Relaxed structures from a DFT study of CH3NCCH2 adsorbed on Al/Ni-terminated NiAl(110)

They can include metastable forms and reference structures, such as a clean host or a free molecule. Learned potentials proposed many of the starting structures, and made any amorphous part.

A slab (Al32C3H5NNi32), relaxed in rev-vdW-DF2 with the first 32 atoms held:
73
Lattice="9.9787 0 0 -3.3262 9.408 0 0 0 22.5" pbc="T T F"
Ni 0 0 6
Al 2.495 0 6
Ni 4.989 0 6
Al 7.484 0 6
Al -0.832 2.352 6
Ni 1.663 2.352 6
Al 4.158 2.352 6
Ni 6.652 2.352 6
Ni -1.663 4.704 6
Al 0.832 4.704 6
Ni 3.326 4.704 6
Al 5.821 4.704 6
Al -2.495 7.056 6
Ni 0 7.056 6
Al 2.495 7.056 6
Ni 4.989 7.056 6
Al 0.832 1.176 8.037
Ni 3.326 1.176 8.037
Al 5.821 1.176 8.037
Ni 8.316 1.176 8.037
Ni 0 3.528 8.037
Al 2.495 3.528 8.037
Ni 4.989 3.528 8.037
Al 7.484 3.528 8.037
Al -0.832 5.88 8.037
Ni 1.663 5.88 8.037
Al 4.158 5.88 8.037
Ni 6.653 5.88 8.037
Ni -1.663 8.232 8.037
Al 0.832 8.232 8.037
Ni 3.326 8.232 8.037
Al 5.821 8.232 8.037
Ni 0.005 0.036 10.001
Al 2.494 0 10.032
Al 7.484 0.003 10.028
Al 4.141 2.322 10.022
Al -0.834 2.373 10.046
Ni 1.646 2.357 10.017
Al 0.826 4.706 10.044
Al 2.494 7.041 10.044
Al -2.481 7.084 10.038
Ni 0.017 7.053 10.02
Ni 1.663 9.376 10.013
Ni 6.658 2.372 10.07
Ni 3.352 4.695 10.094
Al 5.813 4.702 10.138
Ni 8.268 4.705 10.119
Ni 4.979 7.037 10.072
Ni 8.303 1.202 11.943
Ni 3.327 8.227 11.944
Ni 3.296 1.13 11.964
Ni 4.91 3.349 12.028
Ni 0.005 3.55 11.977
Ni 1.657 5.867 11.979
Ni 6.74 6.065 12.005
Ni -1.635 8.299 11.977
Al 5.806 1.107 12.101
Al 5.829 8.335 12.077
Al 0.82 1.203 12.167
Al 2.47 3.502 12.158
Al -0.812 5.918 12.156
Al 4.111 5.914 12.228
Al 0.84 8.218 12.172
Al 7.518 3.515 12.288
C 5.761 4.226 13.527
N 5.446 5.583 13.595
C 6.733 3.643 14.365
H 6.715 2.562 14.52
H 5.185 7.299 14.774
C 5.641 6.301 14.866
H 7.25 4.217 15.141
H 6.706 6.431 15.108
H 5.145 5.758 15.687

A slab (Al32C3H5NNi32), relaxed in rev-vdW-DF2 with the first 32 atoms held:
73
Lattice="9.9787 0 0 -3.3262 9.408 0 0 0 22.5" pbc="T T F"
Ni 0 0 6
Al 2.495 0 6
Ni 4.989 0 6
Al 7.484 0 6
Al -0.832 2.352 6
Ni 1.663 2.352 6
Al 4.158 2.352 6
Ni 6.652 2.352 6
Ni -1.663 4.704 6
Al 0.832 4.704 6
Ni 3.326 4.704 6
Al 5.821 4.704 6
Al -2.495 7.056 6
Ni 0 7.056 6
Al 2.495 7.056 6
Ni 4.989 7.056 6
Al 0.832 1.176 8.037
Ni 3.326 1.176 8.037
Al 5.821 1.176 8.037
Ni 8.316 1.176 8.037
Ni 0 3.528 8.037
Al 2.495 3.528 8.037
Ni 4.989 3.528 8.037
Al 7.484 3.528 8.037
Al -0.832 5.88 8.037
Ni 1.663 5.88 8.037
Al 4.158 5.88 8.037
Ni 6.653 5.88 8.037
Ni -1.663 8.232 8.037
Al 0.832 8.232 8.037
Ni 3.326 8.232 8.037
Al 5.821 8.232 8.037
Ni -0.003 0.047 10.007
Al 2.496 0.005 10.018
Al 7.481 0.001 10.033
Al 4.133 2.313 10.012
Ni 1.632 2.358 10.014
Al 9.136 2.382 10.038
Al 0.83 4.704 10.05
Al 2.51 7.028 10.04
Al -2.478 7.092 10.027
Ni 0.028 7.056 10.008
Ni 1.666 9.366 10.008
Ni 6.651 2.372 10.074
Ni 3.371 4.691 10.127
Ni 8.264 4.724 10.134
Ni 4.997 7.032 10.093
Al 5.819 4.711 10.178
Ni 8.297 1.23 11.949
Ni 3.283 1.099 11.965
Ni 4.828 3.221 12.033
Ni -0.028 3.546 11.988
Ni 1.691 5.864 11.982
Ni 3.342 8.181 11.953
Ni -1.61 8.324 11.954
Al 5.816 1.047 12.1
Al -0.752 5.926 12.143
Ni 6.843 6.206 12.104
Al 5.813 8.368 12.078
Al 0.813 1.207 12.181
Al 2.438 3.484 12.164
Al 7.465 3.53 12.235
Al 0.852 8.207 12.178
Al 4.158 5.862 12.281
N 6.037 3.892 13.493
C 5.684 5.304 13.493
C 6.506 6.189 14.203
H 6.136 7.169 14.515
H 6.186 2.188 14.733
C 5.901 3.249 14.813
H 7.354 5.819 14.792
H 4.857 3.309 15.162
H 6.555 3.728 15.56
